Relaxed structures: amorphous Ge37Se39.1Te23.9

A learned potential made each cell by melting and quenching, and set its density. DFT then relaxed only the atoms.

A cell of the glass (Ge29Se31Te19), relaxed in r2SCAN-D3:
79
Lattice="13.544 0 0 0 13.544 0 0 0 13.544" pbc="T T T"
Se 12.114 0.241 0.25
Ge 4.089 11.771 0.374
Te 2.656 0.36 0.616
Se 6.955 5.66 0.755
Te 12.441 6.984 1.201
Te 6.423 1.185 1.291
Te 9.461 6.038 1.425
Se 0.578 3.176 1.519
Te 6.257 9.118 1.469
Te 0.157 10.532 1.619
Ge 0.993 5.498 1.768
Ge 12.552 12.775 2.295
Se 5.048 11.123 2.454
Se 7.181 2.608 3.209
Se 10.474 12.318 3.341
Se 2.01 6.217 3.712
Ge 12.008 7.711 3.652
Te 10.539 2.463 3.808
Ge 13.17 2.704 3.779
Se 9.914 8.785 3.839
Se 0.337 0.388 3.908
Ge 9.851 4.978 3.908
Te 5.686 6.311 4.112
Te 3.189 2.496 4.224
Te 0.156 9.695 4.34
Ge 5.462 3.736 4.451
Ge 11.135 10.61 4.869
Se 11.869 5.829 5.049
Ge 1.186 4.27 5.241
Ge 7.839 5.568 5.457
Se 2.834 12.228 5.739
Ge 4.569 0.514 5.909
Se 6.8 3.655 6.451
Se 4.348 8.708 6.609
Se 11.096 0.039 6.994
Se 8.462 7.122 7.175
Ge 4.179 10.99 7.246
Ge 11.438 11.222 7.321
Se 3.209 5.385 7.378
Te 0.206 8.285 7.381
Te 6.521 12.021 7.377
Te 13.536 2.464 7.707
Ge 2.696 7.669 7.933
Se 3.747 1.489 8.111
Ge 1.46 0.188 8.248
Ge 0.174 10.794 8.465
Ge 9.181 13.246 8.525
Se 10.416 4.03 8.594
Te 9.424 10.13 8.678
Ge 1.631 4.171 8.765
Ge 8.792 5.755 9.108
Te 7.632 1.849 9.201
Ge 5.509 0.091 9.407
Se 3.222 11.248 9.462
Se 0.276 5.933 9.928
Te 6.482 5.168 10.144
Se 3.21 7.546 10.261
Ge 11.553 4.899 10.485
Se 10.529 13.5 10.665
Se 0.777 0.56 10.789
Se 2.924 3.593 10.762
Ge 4.205 9.588 10.87
Ge 10.452 11.08 10.897
Te 10.13 7.006 10.956
Se 6.512 9.026 10.953
Te 12.867 10.149 11
Ge 3.123 0.883 11.404
Ge 8.321 0.902 11.679
Ge 1.143 4.748 11.929
Ge 7.277 4.194 12.457
Se 9.324 3.025 12.556
Te 12.427 3.646 12.627
Se 5.969 12.379 12.556
Ge 7.141 10.314 12.849
Ge 0.499 12.472 12.763
Se 5.502 2.62 12.916
Se 2.992 9.91 12.887
Se 9.508 10.432 13.011
Se 2.393 6.035 13.453

A cell of the glass (Ge30Se31Te19), relaxed in r2SCAN-D3:
80
Lattice="13.5918 0 0 0 13.5918 0 0 0 13.5918" pbc="T T T"
Se 13.435 12.384 0.065
Te 9.48 12.619 0.362
Se 10.928 6.393 0.599
Se 5.801 6.8 0.609
Te 12.658 2.712 0.988
Ge 4.511 11.838 0.985
Ge 7.331 1.472 1.293
Se 3.201 0.263 1.413
Ge 6.667 4.734 1.436
Se 8.395 9.041 1.544
Te 12.327 9.782 1.601
Te 2.685 10.09 1.719
Ge 1.451 12.333 1.825
Ge 9.984 4.025 1.935
Te 5.104 2.897 2.116
Te 0.873 6.217 2.066
Ge 8.594 11.264 2.322
Ge 10.901 0.272 2.462
Ge 12.059 7.366 2.455
Te 6.292 12.274 3.193
Se 8.038 5.459 3.354
Te 8.977 1.89 3.526
Ge 7.815 7.866 3.526
Se 1.971 2.752 4.001
Ge 12.425 10.766 3.983
Ge 0.506 4.595 4.133
Te 0.341 12.876 4.136
Se 5.604 8.304 4.274
Se 11.859 3.871 4.402
Te 10.1 11.938 4.428
Ge 11.581 7.364 4.944
Ge 5.691 10.527 5.164
Te 9.278 8.449 5.517
Se 13.12 9.138 5.535
Te 3.282 11.089 5.699
Se 5.226 4.481 5.75
Ge 2.947 3.822 5.9
Se 1.463 5.691 6.043
Se 6.454 0.898 6.394
Ge 12.183 1.083 6.519
Ge 11.542 5.232 6.491
Se 9.15 4.183 6.687
Te 7.359 10.803 7.209
Ge 5.434 2.771 7.38
Se 10.13 0.293 7.692
Se 3.113 2.267 7.686
Se 0.239 13.222 7.746
Ge 3.803 10.183 8.225
Ge 6.371 12.971 8.244
Te 12.682 3.205 8.405
Se 7.195 7.307 8.514
Ge 8.035 5.086 8.606
Se 11.178 8.215 8.709
Ge 9.942 2.414 8.803
Se 1.4 10.45 8.911
Se 3.91 6.006 8.954
Se 4.158 12.569 9.11
Se 6.532 3.434 9.376
Se 0.638 6.666 9.54
Ge 13.397 0.983 9.589
Ge 2.098 4.497 9.866
Ge 9.141 7.696 9.851
Ge 11.452 10.348 10.17
Te 7.943 13.59 10.272
Se 9.524 5.359 10.43
Ge 1.403 8.744 10.465
Ge 12.169 6.943 10.885
Se 11.588 0.491 11.12
Se 1.509 1.369 11.237
Ge 4.174 6.497 11.208
Te 9.148 9.621 11.501
Se 3.342 8.673 11.799
Te 5.824 0.777 11.856
Se 13.071 9.117 11.865
Te 4.76 11.829 11.863
Se 6.444 6.727 11.954
Te 2.98 4.615 12.457
Ge 13.286 0.97 12.721
Ge 13.095 5.228 13.419
Se 8.215 3.62 13.576

A cell of the glass (Ge29Se31Te19), relaxed in r2SCAN-D3:
79
Lattice="13.544 0 0 0 13.544 0 0 0 13.544" pbc="T T T"
Ge 4.29 6.686 0.305
Se 3.089 11.082 0.287
Te 1.722 7.254 0.48
Te 9.917 13.328 0.486
Te 12.529 3.217 0.968
Te 4.288 4.213 1.234
Te 11.295 7.344 1.189
Se 0.188 13.213 1.522
Ge 12.712 11.059 1.752
Se 5.725 7.814 1.877
Te 7.635 1.738 2.207
Ge 7.125 4.811 2.19
Ge 10.349 11.483 2.344
Ge 11.769 5.11 2.475
Se 8.63 9.915 2.578
Se 3.313 0.942 2.704
Ge 11.83 1.277 2.786
Te 0.438 9.673 3.5
Se 9.652 5.005 3.628
Ge 1.329 3.663 3.72
Ge 1.408 13.263 3.809
Se 6.827 0.056 4.013
Se 13.254 5.541 4.222
Se 3.629 7.108 4.387
Ge 4.802 1.267 4.495
Se 10.765 12.333 4.541
Se 13.531 1.673 4.619
Te 9.701 2.714 4.72
Se 5.402 3.522 4.783
Se 7.616 7.293 4.915
Ge 8.614 9.521 5.035
Ge 12.245 10.567 5.294
Se 10.997 8.477 5.467
Ge 5.491 7.888 5.74
Te 5.179 10.459 6.047
Te 1.856 3.832 6.47
Ge 2.871 6.185 6.463
Se 4.104 0.549 6.67
Ge 11.349 3.255 6.794
Ge 4.649 3.251 7.138
Te 1.306 8.071 7.248
Ge 7.532 10.982 7.253
Se 13.06 11.296 7.377
Ge 6.53 0.01 7.464
Se 7.557 2.256 7.594
Se 11.05 0.92 7.674
Te 5.143 6.266 7.773
Te 10.608 8.213 8.011
Ge 12.22 5.53 8.345
Te 9.682 4.743 8.393
Se 6.665 9.624 9.16
Ge 12.11 10.084 9.243
Se 13.271 3.25 9.531
Ge 1.38 7.333 9.748
Ge 11.476 1.67 9.831
Ge 7.506 1.907 9.943
Se 6.494 13.314 9.972
Se 9.943 11.494 10.083
Se 2.6 5.394 10.212
Se 2.27 9.45 10.428
Te 5.83 3.758 10.683
Se 12.826 6.77 10.738
Ge 8.35 9.743 10.789
Se 12.844 0.033 10.987
Se 9.386 7.577 11.006
Se 9.577 2.031 11.245
Ge 0.537 4.627 11.532
Te 3.574 12.584 11.807
Se 5.422 7.357 11.894
Ge 11.24 12.224 12.033
Te 2.431 1.467 12.265
Ge 4.773 2.593 12.742
Ge 1.756 9.497 12.712
Te 12.559 10.016 12.83
Se 7.479 10.528 12.857
Te 6.468 0.711 13.431
Ge 9.08 6.962 13.377
Se 8.253 4.763 13.513
Ge 6.984 8.286 13.471

A cell of the glass (Ge29Se31Te19), relaxed in r2SCAN-D3:
79
Lattice="13.544 0 0 0 13.544 0 0 0 13.544" pbc="T T T"
Ge 10.314 3.681 0.206
Se 3.139 11.978 0.281
Se 4.473 4.074 0.452
Ge 0.076 2.914 0.551
Ge 8.333 6.946 0.833
Te 1.735 8.45 0.993
Se 12.878 11.563 1.048
Ge 5.498 2.088 1.196
Se 11.771 1.652 1.524
Ge 1.684 0.041 1.695
Se 10.421 5.745 1.735
Te 9.442 9.358 1.755
Ge 3.799 10.208 2.104
Se 1.19 3.993 2.359
Se 7.004 12.342 2.605
Se 4.114 0.719 2.674
Te 7.437 2.739 2.816
Ge 6.895 9.744 2.937
Se 7.051 6.772 2.976
Ge 8.934 5.346 3.757
Te 13.177 8.816 3.938
Se 2.644 11.519 3.852
Te 5.461 4.099 4.191
Ge 0.243 3.061 4.315
Te 11.216 3.374 4.615
Se 0.595 0.738 4.738
Ge 4.46 1.761 4.846
Ge 7.714 12.502 4.793
Te 3.762 7.952 4.857
Se 9.941 13.287 4.875
Se 0.254 6.649 5.146
Ge 1.84 9.684 5.077
Se 9.908 7.118 5.273
Ge 11.679 5.696 5.634
Te 7.671 10.008 5.604
Se 1.704 3.943 5.987
Ge 2.322 1.624 6.161
Te 6.102 0.356 6.413
Ge 5.205 9.161 6.854
Ge 10.852 12.495 7.002
Se 6.637 7.131 7.198
Se 1.13 10.41 7.182
Se 8.382 4.142 7.31
Ge 3.288 11.621 7.688
Se 11.867 1.115 7.814
Se 4.671 3.623 7.857
Te 11.358 9.457 7.938
Te 12.324 4.822 8.178
Ge 6.839 2.483 8.415
Te 2.299 0.565 8.497
Ge 5.113 5.862 8.464
Se 3.045 7.08 8.53
Te 8.827 12.644 8.999
Ge 9.851 4.338 9.103
Ge 11.742 7.169 9.359
Ge 9.505 10.166 9.645
Ge 10.786 0.743 9.848
Se 7.37 9.134 10.073
Te 3.337 10.89 10.298
Se 9.799 6.287 10.521
Ge 0.717 10.588 10.579
Se 9.536 2.594 10.708
Ge 2.39 6.576 10.774
Te 6.038 5.565 10.898
Te 4.598 1.141 11.015
Se 2.083 4.232 11.022
Te 0.074 7.756 11.209
Se 12.637 0.257 11.279
Ge 4.33 3.688 11.634
Se 10.758 10.075 11.652
Te 6.731 10.823 11.863
Se 12.464 4.316 12.64
Te 3.8 7.615 12.74
Se 6.348 0.846 12.912
Se 1.567 1.404 13.104
Ge 1.159 10.719 13.144
Ge 9.051 10.802 13.149
Se 9.419 13.147 13.468
Ge 11.764 13.342 13.451

A cell of the glass (Ge30Se31Te19), relaxed in r2SCAN-D3:
80
Lattice="13.5918 0 0 0 13.5918 0 0 0 13.5918" pbc="T T T"
Se 8.465 0.69 0.239
Ge 1.205 5.835 0.419
Se 6.031 3.615 0.466
Se 3.094 12.235 1.179
Ge 4.121 2.27 1.316
Ge 7.559 8.285 1.407
Se 1.808 8.784 1.516
Se 12.84 5.912 1.962
Te 11.764 13.078 2.037
Se 5.317 7.896 2.178
Te 9.683 7.08 2.258
Te 7.444 10.949 2.285
Te 12.126 2.18 2.453
Te 2.938 4.439 2.523
Se 11.881 9.66 2.663
Ge 1.986 10.816 2.742
Ge 4.876 12.219 2.752
Ge 0.024 7.973 2.886
Te 5.645 1.04 3.436
Ge 5.009 5.776 3.499
Ge 13.242 11.423 3.556
Se 7.004 4.61 3.758
Te 9.884 2.137 4.091
Se 3.808 10.768 4.359
Ge 5.851 8.877 4.52
Te 1.757 0.418 4.888
Se 0.843 7.718 5.034
Te 8.466 7.922 5.338
Ge 12.34 6.338 5.528
Se 4.545 7.011 5.478
Se 3.999 3.346 5.796
Se 12.553 11.429 5.805
Se 8.544 11.708 5.835
Ge 4.3 0.886 5.934
Te 13.413 3.821 5.967
Ge 7.137 5.591 6.134
Se 9.775 4.756 6.458
Ge 10.87 2.488 6.586
Ge 0.929 12.422 6.715
Te 7.664 1.933 6.823
Ge 7.429 9.848 6.982
Te 2.548 10.429 7.512
Ge 8.019 13.162 7.622
Se 2.545 5.588 8.029
Ge 4.191 3.769 8.092
Se 0.074 0.478 8.253
Te 12.507 6.933 8.273
Ge 0.191 4.429 8.621
Ge 10.239 5.562 8.639
Te 5.768 12.172 8.605
Te 9.5 9.253 8.765
Se 5.023 8.286 8.925
Se 3.272 1.74 9.069
Te 7.951 6.816 9.361
Se 9.724 13.182 9.359
Ge 6.008 4.669 9.686
Se 12.753 10.574 9.707
Se 10.988 3.57 9.776
Ge 1.486 10.003 9.829
Ge 3.507 6.869 9.875
Ge 5.222 0.791 9.978
Ge 13.541 12.795 10.208
Se 7.081 2.415 10.324
Ge 9.099 11.19 10.492
Se 1.677 7.941 10.996
Te 2.207 12.048 11.267
Se 4.378 5.259 11.406
Se 6.908 11.439 11.462
Se 12.289 0.32 11.836
Ge 11.605 4.593 11.881
Se 11.481 6.994 11.876
Se 4.773 0.425 12.325
Te 0.337 3.695 12.59
Ge 6.653 1.824 12.713
Se 7.605 7.716 12.683
Te 10.34 10.666 12.816
Se 9.639 4.17 13.183
Ge 9.615 6.545 13.302
Ge 12.818 11.982 13.263
Ge 8.097 11.955 13.481

A cell of the glass (Ge29Se31Te19), relaxed in r2SCAN-D3:
79
Lattice="13.544 0 0 0 13.544 0 0 0 13.544" pbc="T T T"
Se 7.037 0.72 0.268
Ge 6.279 3.104 0.293
Ge 2.776 0.202 0.515
Se 11.002 9.933 0.487
Te 11.858 5.551 0.885
Se 2.547 5.327 1.44
Te 10.414 1.06 1.7
Te 1.124 8.771 1.671
Ge 7.257 10.033 1.779
Ge 12.937 0.438 1.936
Te 7.777 4.239 2.191
Ge 0.472 6.292 2.158
Se 8.306 7.883 2.206
Ge 6.084 6.389 2.308
Ge 12.414 9.93 2.365
Te 4.855 9.596 2.629
Se 3.56 13.416 2.757
Se 0.58 2.269 2.86
Ge 2.261 11.255 2.919
Se 8.609 11.345 3.229
Se 13.025 12.065 3.444
Ge 11.806 4.038 3.609
Te 4.128 3.317 3.852
Se 9.598 5.386 4.044
Ge 9.191 9.2 4.101
Se 11.515 8.747 4.216
Ge 2.324 1.378 4.424
Te 0.133 5.773 4.627
Se 7.946 1.916 5.206
Se 5.919 6.326 5.291
Te 2.479 10.458 5.427
Se 11.396 2.635 5.64
Ge 5.653 2.283 5.655
Ge 9.347 3.736 5.728
Te 5.303 13.204 5.85
Ge 6.191 8.619 6.33
Se 8.687 8.739 6.332
Te 1.311 3.426 6.883
Se 2.599 6.971 7.137
Se 0.245 13.385 7.058
Ge 6.621 5.288 7.286
Ge 2.473 12.312 7.302
Se 5.297 3.368 7.799
Se 8.902 4.848 7.781
Se 13.463 9.298 7.8
Te 10.432 11.437 7.936
Ge 1.242 5.469 8.425
Ge 5.89 13.334 8.42
Ge 0.874 1.612 8.696
Se 12.467 5.863 8.749
Se 7.869 1.078 8.913
Ge 1.539 10.631 8.944
Te 6.319 7.332 8.976
Ge 12.377 12.791 9.033
Ge 3.702 7.418 9.157
Te 3.504 0.669 9.334
Se 6.683 11.246 9.389
Ge 12.434 8.124 9.598
Ge 8.69 12.524 9.579
Te 11.917 1.694 9.715
Te 9.981 8.946 10.042
Se 3.262 9.489 10.222
Te 2.895 5.363 10.548
Se 0.247 11.746 10.614
Te 6.795 3.726 11.291
Ge 5.17 0.432 11.713
Se 0.021 8.187 11.689
Se 9.816 12.447 11.697
Te 9.431 3.342 11.763
Se 9.758 7.073 11.819
Se 3.793 12.136 12.735
Ge 9.25 0.941 12.86
Te 3.693 2.439 13.015
Se 7.104 10.359 13.043
Ge 11.646 7.764 13.069
Ge 3.042 6.894 13.185
Se 5.554 6.709 13.257
Ge 4.851 9.271 13.381
Se 0.498 13.388 13.492
